Relaxed surfaces of Ca3Al2Si3O12 (Ia-3d)

Miller indices refer to the conventional cell with roughly a = 11.8 Å. A slab's termination, or an adsorbate's site, needn't be the most stable one. Unless it was free, the lattice is the bulk crystal's, which may come from another functional.

A (100) slab with Al2Ca5SiO14 beyond the crystal's formula (Al32Ca50O194Si46), relaxed in r2SCAN:
322
Lattice="16.7521 0 0 0 16.7521 0 0 0 28.9201" pbc="T T F"
O 14.599 14.664 7.159
Ca 2.09 2.11 8.534
Ca 10.479 2.096 8.514
Ca 2.075 10.455 8.55
Si 14.34 14.196 8.632
O 8.229 9.102 8.737
O 13.401 12.761 8.721
O 9.332 0.144 8.817
O 3.199 12.448 8.825
O 0.116 0.935 8.882
O 4.057 3.245 8.861
O 11.609 4.05 8.853
O 0.934 8.494 8.853
O 14.14 0.997 9.543
O 6.791 3.177 9.537
O 1.009 5.774 9.541
O 11.548 6.773 9.488
O 9.373 14.172 9.507
O 3.15 15.19 9.508
O 15.212 4.791 9.626
O 7.832 5.702 9.612
O 5.676 9.398 9.58
O 15.392 11.479 9.617
O 6.876 13.053 9.622
O 15.739 14.017 9.552
O 13.394 15.173 9.594
O 5.726 16.12 9.61
O 4.794 6.831 9.661
O 14.039 7.834 9.67
Ca 9.353 7.457 9.754
Ca 15.675 9.28 9.835
Ca 7.336 0.944 9.873
Ca 13.591 3.23 9.907
Ca 3.228 5.224 9.931
Ca 5.167 11.599 9.883
Si 13.805 11.681 9.935
Si 3.018 13.604 9.946
Si 9.53 15.747 9.945
Ca 0.959 15.766 9.905
Si 15.719 1.122 10.014
Si 5.207 3.061 9.996
Si 11.427 5.216 9.971
Si 1.115 7.356 10
Si 7.277 9.437 9.962
Ca 11.512 13.557 10.003
O 13.244 10.179 10.065
Al 12.726 0.018 10.24
Al 12.407 8.313 10.154
Al 8.518 12.642 10.196
Al 4.151 16.605 10.243
Al 8.242 4.109 10.269
Al 0.039 4.342 10.267
Al 4.295 8.406 10.292
Al 16.665 12.537 10.291
O 2.569 0.901 10.386
O 11.67 1.592 10.383
O 9.287 2.56 10.385
O 1.599 3.283 10.392
O 10.857 9.203 10.441
O 3.279 9.984 10.411
O 0.959 10.992 10.424
O 10.085 11.732 10.425
O 7.516 10.987 10.539
O 1.43 13.562 10.476
O 11.103 15.808 10.492
O 5.101 1.525 10.599
O 15.824 2.645 10.632
O 9.891 5.095 10.602
O 2.639 7.466 10.627
O 12.572 4.891 11.137
O 16.709 7.688 11.143
O 4.149 13.269 11.114
O 8.397 16.077 11.119
O 4.892 4.208 11.157
O 7.646 8.342 11.162
O 13.325 12.622 11.214
Ca 6.334 14.633 11.232
O 16.042 16.696 11.165
Ca 6.31 6.29 11.308
Ca 14.594 6.315 11.274
Si 10.482 10.466 11.396
Si 2.092 2.095 11.46
Si 10.483 2.086 11.452
Si 2.107 10.475 11.483
Ca 14.667 14.696 11.564
O 7.626 4.229 11.931
O 16.709 4.949 11.931
O 12.579 7.702 11.877
O 16.016 12.659 11.95
O 8.366 13.31 11.879
O 4.219 15.995 11.913
O 13.315 16.682 11.922
O 4.929 8.331 11.955
O 7.454 1.588 12.436
O 13.49 2.595 12.431
O 2.61 5.131 12.443
O 15.771 9.983 12.4
O 5.13 10.987 12.419
O 1.567 15.803 12.439
O 10.051 0.887 12.482
O 0.899 1.642 12.485
O 3.288 2.541 12.479
O 10.91 3.291 12.471
O 9.94 7.44 12.456
O 1.64 9.286 12.5
O 9.27 10.058 12.468
O 11.694 10.895 12.468
O 2.539 11.686 12.501
O 11.015 13.523 12.451
Al 4.21 4.191 12.945
Al 12.551 4.219 12.931
Al 8.379 8.394 12.92
Al 16.738 8.37 12.925
Ca 7.344 11.544 12.943
Al 4.188 12.579 12.915
Al 8.391 16.743 12.91
Al 16.75 0.018 12.971
Ca 5.259 1.006 12.976
Ca 15.672 3.201 13.003
Ca 9.372 5.286 13.009
Ca 3.191 7.312 13.028
Si 11.468 7.343 13.024
Ca 13.604 9.389 13.034
Al 12.57 12.531 12.977
Ca 1.019 13.626 13.045
Si 9.474 13.622 13.03
Si 3.094 15.694 13.044
Ca 11.548 15.697 13.027
Si 13.625 1.086 13.053
Si 7.32 3.099 13.062
Si 1.09 5.259 13.055
Si 5.258 9.476 13.062
Si 15.681 11.488 13.059
O 5.807 13.473 13.336
O 6.762 15.853 13.339
O 14.179 5.098 13.399
O 5.1 5.806 13.426
O 7.468 6.762 13.421
O 15.12 7.479 13.402
O 15.185 0.978 13.544
O 11.589 5.774 13.516
O 0.981 6.822 13.541
O 3.205 14.133 13.541
O 13.476 14.191 13.494
O 15.85 15.141 13.502
O 9.361 15.186 13.526
O 5.756 3.198 13.551
O 6.818 9.373 13.55
O 14.133 11.596 13.577
O 3.453 0.075 14.178
O 12.51 0.712 14.197
O 8.444 3.469 14.203
O 0.725 4.128 14.192
O 11.843 8.444 14.189
O 4.141 9.124 14.216
O 0.051 11.848 14.2
O 9.108 12.502 14.172
Si 14.651 6.288 14.449
Si 6.284 14.662 14.367
Ca 2.094 2.118 14.46
Ca 10.47 2.11 14.46
Si 6.289 6.288 14.471
Ca 2.094 10.468 14.46
Ca 10.47 10.454 14.46
Si 14.656 14.662 14.553
O 0.735 0.075 14.742
O 8.43 0.712 14.724
O 12.496 3.469 14.718
O 3.463 4.128 14.728
O 9.097 8.444 14.731
O 0.047 9.124 14.705
O 4.137 11.848 14.72
O 11.833 12.502 14.748
O 6.807 11.596 15.343
O 5.755 0.978 15.376
O 15.184 3.198 15.369
O 9.351 5.774 15.404
O 3.207 6.822 15.379
O 14.122 9.373 15.37
O 0.983 14.133 15.379
O 7.464 14.191 15.426
O 5.091 15.141 15.418
O 11.58 15.186 15.394
O 6.761 5.098 15.521
O 15.841 5.806 15.494
O 13.472 6.762 15.499
O 5.82 7.479 15.518
O 15.134 13.473 15.584
O 14.178 15.853 15.581
Al 4.19 0.018 15.95
Ca 15.681 1.006 15.945
Si 7.315 1.086 15.868
Si 13.62 3.099 15.858
Ca 5.268 3.201 15.917
Si 3.098 5.259 15.865
Ca 11.569 5.286 15.911
Ca 0.997 7.312 15.892
Si 9.472 7.343 15.896
Ca 7.336 9.389 15.886
Si 15.682 9.476 15.858
Si 5.26 11.488 15.861
Al 8.37 12.531 15.943
Ca 3.169 13.626 15.875
Si 11.466 13.622 15.89
Si 1.094 15.694 15.876
Ca 9.392 15.697 15.893
Al 8.39 4.219 15.99
Al 16.73 4.191 15.975
Al 4.202 8.37 15.995
Al 12.561 8.394 16
Ca 13.596 11.544 15.977
Al 0 12.579 16.005
Al 12.549 16.743 16.011
O 10.889 0.887 16.438
O 3.289 1.642 16.435
O 0.9 2.541 16.441
O 10.03 3.291 16.449
O 2.548 9.286 16.42
O 1.649 11.686 16.419
O 13.487 1.588 16.484
O 7.45 2.595 16.489
O 1.578 5.131 16.477
O 11.001 7.44 16.465
O 5.169 9.983 16.52
O 11.67 10.058 16.452
O 9.246 10.895 16.452
O 15.81 10.987 16.501
O 9.926 13.523 16.469
O 2.621 15.803 16.481
O 13.315 4.229 16.989
O 4.231 4.949 16.989
O 8.361 7.702 17.043
O 16.011 8.331 16.965
O 4.924 12.659 16.971
O 12.574 13.31 17.041
O 16.722 15.995 17.007
O 7.625 16.682 16.998
Si 2.081 10.475 17.437
Ca 6.273 14.696 17.357
Si 2.096 2.095 17.46
Si 10.457 2.086 17.468
Si 10.458 10.466 17.525
Ca 6.346 6.315 17.646
Ca 14.63 6.29 17.612
O 7.616 12.622 17.706
Ca 14.606 14.633 17.689
O 16.048 4.208 17.763
O 8.368 4.891 17.783
O 4.231 7.688 17.777
O 13.294 8.342 17.758
O 0.039 13.269 17.806
O 12.543 16.077 17.801
O 4.898 16.696 17.755
O 15.839 1.525 18.321
O 5.116 2.645 18.289
O 11.049 5.095 18.318
O 1.549 7.466 18.293
O 13.424 10.987 18.381
O 2.758 13.562 18.444
O 9.837 15.808 18.428
O 1.619 0.901 18.534
O 9.27 1.592 18.537
O 11.653 2.56 18.535
O 2.589 3.283 18.528
O 10.083 9.203 18.479
O 0.909 9.984 18.509
O 3.229 10.992 18.496
O 10.855 11.732 18.495
Al 16.645 8.406 18.628
Al 4.275 12.537 18.629
Al 8.214 0.018 18.681
Al 12.698 4.109 18.651
Al 4.15 4.342 18.653
Al 12.422 12.642 18.724
Al 0.037 16.605 18.677
Al 8.533 8.313 18.766
Si 5.221 1.122 18.906
Si 15.733 3.061 18.924
Si 9.513 5.216 18.949
Si 3.073 7.356 18.92
O 7.696 10.179 18.855
Ca 9.429 13.557 18.917
Ca 13.604 0.944 19.047
Ca 7.349 3.23 19.013
Ca 0.96 5.224 18.989
Si 13.664 9.437 18.958
Ca 15.773 11.599 19.037
Si 7.135 11.681 18.985
Si 1.17 13.604 18.974
Si 11.41 15.747 18.975
Ca 3.229 15.766 19.015
Ca 5.265 9.28 19.085
Ca 11.587 7.457 19.166
O 5.728 4.791 19.294
O 13.108 5.702 19.308
O 16.146 6.831 19.26
O 6.901 7.834 19.251
O 15.264 9.398 19.34
O 5.548 11.479 19.303
O 14.064 13.053 19.298
O 7.546 15.173 19.326
O 15.214 16.12 19.31
O 6.8 0.997 19.377
O 14.149 3.177 19.383
O 3.18 5.774 19.38
O 9.392 6.773 19.432
O 5.201 14.017 19.368
O 11.567 14.172 19.413
O 1.038 15.19 19.412
O 4.072 0.935 20.038
O 11.608 0.144 20.103
O 0.131 3.245 20.059
O 9.331 4.05 20.067
O 3.254 8.494 20.067
O 0.989 12.448 20.096
O 12.711 9.102 20.183
O 7.539 12.761 20.199
Si 6.6 14.196 20.288
Ca 2.098 2.11 20.386
Ca 10.461 2.096 20.406
Ca 2.113 10.455 20.37
O 6.341 14.664 21.761

A (100) slab with Al2Ca5SiO14 beyond the crystal's formula (Al32Ca50O194Si46, net moment 1.9 μB), relaxed in r2SCAN:
322
Lattice="16.7521 0 0 0 16.7521 0 0 0 28.9201" pbc="T T F"
O 14.643 14.647 7.158
Ca 2.139 2.099 8.533
Ca 10.457 2.073 8.508
Ca 2.053 10.454 8.558
Si 14.359 14.199 8.641
O 8.242 9.133 8.731
O 13.413 12.777 8.715
O 9.333 0.124 8.805
O 4.073 3.271 8.847
O 3.196 12.446 8.835
O 0.126 0.973 8.891
O 11.58 4.033 8.876
O 0.92 8.496 8.854
O 14.142 1.003 9.546
O 6.798 3.188 9.537
O 15.289 4.621 9.527
O 7.939 5.641 9.52
O 0.992 5.783 9.548
O 11.543 6.769 9.482
O 6.937 12.956 9.527
O 9.375 14.157 9.513
O 3.147 15.196 9.506
O 5.67 9.402 9.585
O 15.412 11.501 9.605
O 15.755 14.044 9.56
O 13.405 15.178 9.592
O 5.751 16.049 9.638
O 4.845 6.836 9.659
Ca 9.395 7.546 9.725
O 14.077 7.749 9.722
Ca 7.276 0.896 9.842
Ca 15.614 9.266 9.818
Ca 3.262 5.273 9.897
Si 7.282 9.455 9.937
Ca 5.128 11.552 9.916
Si 13.821 11.686 9.926
Si 3.024 13.613 9.946
Si 9.531 15.738 9.943
Ca 0.978 15.788 9.933
Si 15.72 1.149 10.009
Si 5.209 3.073 9.997
Ca 13.491 3.171 9.958
Si 11.401 5.225 9.974
Si 1.111 7.375 10.013
O 13.276 10.189 10.032
Ca 11.529 13.555 10.001
Al 12.729 0.003 10.241
Al 12.463 8.281 10.153
Al 8.574 12.604 10.202
Al 4.202 16.59 10.234
Al 8.262 4.05 10.28
Al 0.136 4.331 10.288
Al 4.302 8.395 10.285
Al 16.677 12.545 10.296
O 2.587 0.898 10.391
O 11.673 1.578 10.383
O 9.295 2.534 10.391
O 1.632 3.277 10.393
O 3.276 9.98 10.416
O 0.965 11.004 10.435
O 10.122 11.711 10.421
O 10.913 9.19 10.457
O 7.471 11.024 10.545
O 1.438 13.575 10.49
O 11.107 15.8 10.487
O 5.102 1.547 10.59
O 15.798 2.7 10.621
O 9.857 5.116 10.602
O 2.636 7.465 10.62
O 4.891 4.232 11.149
O 12.565 4.892 11.136
O 7.657 8.353 11.148
O 4.165 13.275 11.111
O 8.403 16.075 11.116
O 16.705 7.695 11.155
O 13.338 12.632 11.209
Ca 6.341 14.621 11.22
O 16.041 16.739 11.17
Ca 6.324 6.308 11.304
Ca 14.599 6.32 11.304
Si 10.517 10.448 11.4
Si 2.116 2.086 11.465
Si 10.487 2.07 11.458
Si 2.109 10.48 11.488
Ca 14.673 14.699 11.568
O 7.625 4.237 11.922
O 16.702 4.954 11.928
O 12.595 7.685 11.895
O 8.371 13.3 11.865
O 4.218 16.001 11.916
O 13.316 16.684 11.925
O 4.931 8.329 11.955
O 16.018 12.668 11.952
O 7.46 1.593 12.435
O 13.487 2.596 12.43
O 2.601 5.135 12.442
O 15.772 9.99 12.408
O 5.128 10.989 12.421
O 11.016 13.518 12.448
O 1.564 15.816 12.443
O 10.059 0.875 12.489
O 0.902 1.659 12.478
O 3.299 2.547 12.489
O 10.913 3.283 12.468
O 9.947 7.442 12.459
O 1.64 9.293 12.508
O 9.29 10.058 12.46
O 11.716 10.894 12.477
O 2.545 11.693 12.502
Al 4.211 4.202 12.932
Al 12.544 4.227 12.94
Al 8.388 8.403 12.906
Al 16.736 8.383 12.927
Ca 7.346 11.54 12.941
Al 4.188 12.586 12.918
Al 8.391 16.741 12.901
Al 16.75 0.032 12.979
Ca 5.26 1.015 12.956
Ca 15.667 3.21 13.024
Ca 9.373 5.295 13.003
Ca 3.184 7.323 13.019
Si 11.473 7.345 13.031
Ca 13.607 9.391 13.036
Al 12.58 12.531 12.975
Ca 1.023 13.633 13.045
Si 9.475 13.618 13.024
Si 3.094 15.704 13.044
Ca 11.551 15.69 13.033
Si 13.624 1.086 13.058
Si 7.321 3.103 13.057
Si 1.087 5.27 13.059
Si 5.26 9.477 13.059
Si 15.683 11.496 13.06
O 5.808 13.476 13.336
O 6.763 15.854 13.33
O 14.178 5.099 13.41
O 5.102 5.814 13.413
O 7.471 6.765 13.41
O 15.119 7.48 13.409
O 5.759 3.208 13.543
O 11.586 5.771 13.524
O 0.976 6.828 13.545
O 6.821 9.375 13.545
O 3.205 14.144 13.541
O 13.478 14.198 13.496
O 9.359 15.181 13.52
O 15.848 15.154 13.505
O 15.184 0.989 13.552
O 14.137 11.604 13.581
O 3.451 0.09 14.176
O 12.509 0.712 14.199
O 8.445 3.473 14.197
O 0.718 4.14 14.194
O 11.845 8.447 14.195
O 4.143 9.128 14.213
O 0.055 11.857 14.2
O 9.104 12.504 14.168
Si 6.284 14.668 14.363
Ca 2.094 2.133 14.46
Ca 10.47 2.109 14.46
Si 6.291 6.294 14.459
Si 14.649 6.294 14.461
Ca 2.094 10.477 14.46
Ca 10.47 10.455 14.46
Si 14.656 14.668 14.557
O 0.737 0.09 14.744
O 8.431 0.712 14.721
O 12.495 3.473 14.723
O 3.47 4.14 14.726
O 9.095 8.447 14.725
O 0.045 9.128 14.707
O 4.133 11.857 14.72
O 11.836 12.504 14.752
O 6.803 11.604 15.339
O 5.756 0.989 15.368
O 15.181 3.208 15.377
O 9.354 5.771 15.396
O 3.212 6.828 15.375
O 14.119 9.375 15.376
O 0.983 14.144 15.38
O 7.462 14.198 15.424
O 5.092 15.154 15.415
O 11.581 15.181 15.4
O 6.762 5.099 15.51
O 15.838 5.814 15.507
O 13.469 6.765 15.51
O 5.821 7.48 15.511
O 15.132 13.476 15.584
O 14.177 15.854 15.59
Al 4.19 0.032 15.941
Si 7.316 1.086 15.862
Si 13.619 3.103 15.863
Ca 5.273 3.21 15.897
Si 3.101 5.27 15.861
Ca 11.567 5.295 15.917
Ca 1.004 7.323 15.901
Si 9.467 7.345 15.889
Ca 7.334 9.391 15.884
Si 15.68 9.477 15.862
Si 5.257 11.496 15.86
Al 8.36 12.531 15.945
Ca 3.165 13.633 15.875
Si 11.465 13.618 15.896
Si 1.094 15.704 15.876
Ca 9.389 15.69 15.887
Ca 15.68 1.015 15.964
Al 8.396 4.227 15.98
Al 16.729 4.202 15.988
Al 4.204 8.383 15.993
Al 12.553 8.403 16.014
Ca 13.594 11.54 15.979
Al 0 12.586 16.002
Al 12.549 16.741 16.019
O 10.881 0.875 16.431
O 3.286 1.659 16.442
O 0.889 2.547 16.432
O 2.548 9.293 16.412
O 9.224 10.894 16.443
O 1.643 11.693 16.418
O 13.48 1.593 16.485
O 7.453 2.596 16.49
O 10.027 3.283 16.452
O 1.587 5.135 16.478
O 10.993 7.442 16.461
O 5.168 9.99 16.512
O 11.651 10.058 16.46
O 15.813 10.989 16.499
O 9.924 13.518 16.472
O 2.624 15.816 16.477
O 13.316 4.237 16.998
O 4.239 4.954 16.993
O 8.345 7.685 17.025
O 16.01 8.329 16.965
O 4.922 12.668 16.968
O 16.722 16.001 17.004
O 7.624 16.684 16.995
O 12.57 13.3 17.056
Si 2.079 10.48 17.432
Ca 6.267 14.699 17.352
Si 2.072 2.086 17.455
Si 10.453 2.07 17.462
Si 10.423 10.448 17.52
Ca 6.341 6.32 17.616
Ca 14.617 6.308 17.616
O 7.603 12.632 17.711
Ca 14.6 14.621 17.7
O 4.9 16.739 17.75
O 16.049 4.232 17.771
O 8.375 4.892 17.784
O 4.235 7.695 17.765
O 13.284 8.353 17.772
O 0.023 13.275 17.809
O 12.537 16.075 17.804
O 15.838 1.547 18.331
O 5.142 2.7 18.3
O 11.084 5.116 18.318
O 1.552 7.465 18.3
O 13.469 11.024 18.375
O 2.75 13.575 18.43
O 9.833 15.8 18.433
O 1.601 0.898 18.529
O 9.268 1.578 18.537
O 11.646 2.534 18.53
O 2.556 3.277 18.527
O 10.028 9.19 18.463
O 0.912 9.98 18.505
O 3.223 11.004 18.485
O 10.818 11.711 18.5
Al 12.678 4.05 18.64
Al 4.052 4.331 18.632
Al 16.639 8.395 18.635
Al 4.263 12.545 18.624
Al 8.211 0.003 18.679
Al 12.366 12.604 18.718
Al 16.739 16.59 18.686
Al 8.477 8.281 18.767
Si 5.221 1.149 18.911
Si 15.732 3.073 18.923
Si 9.54 5.225 18.946
Si 3.077 7.375 18.907
O 7.664 10.189 18.888
Ca 9.411 13.555 18.92
Ca 7.45 3.171 18.962
Ca 0.926 5.273 19.024
Si 13.658 9.455 18.984
Ca 15.812 11.552 19.004
Si 7.119 11.686 18.994
Si 1.164 13.613 18.974
Si 11.409 15.738 18.977
Ca 3.21 15.788 18.987
Ca 13.664 0.896 19.078
Ca 5.326 9.266 19.102
Ca 11.545 7.546 19.195
O 6.863 7.749 19.198
O 16.095 6.836 19.261
O 15.27 9.402 19.335
O 5.529 11.501 19.315
O 7.535 15.178 19.328
O 15.189 16.049 19.282
O 6.798 1.003 19.374
O 14.142 3.188 19.383
O 5.651 4.621 19.393
O 13.001 5.641 19.4
O 3.196 5.783 19.372
O 9.397 6.769 19.438
O 14.003 12.956 19.393
O 5.185 14.044 19.36
O 11.565 14.157 19.407
O 1.041 15.196 19.414
O 4.062 0.973 20.029
O 9.36 4.033 20.044
O 11.607 0.124 20.115
O 0.115 3.271 20.073
O 3.268 8.496 20.066
O 0.992 12.446 20.085
O 12.698 9.133 20.189
O 7.527 12.777 20.206
Si 6.581 14.199 20.28
Ca 2.05 2.099 20.387
Ca 10.483 2.073 20.412
Ca 2.135 10.454 20.362
O 6.297 14.647 21.762
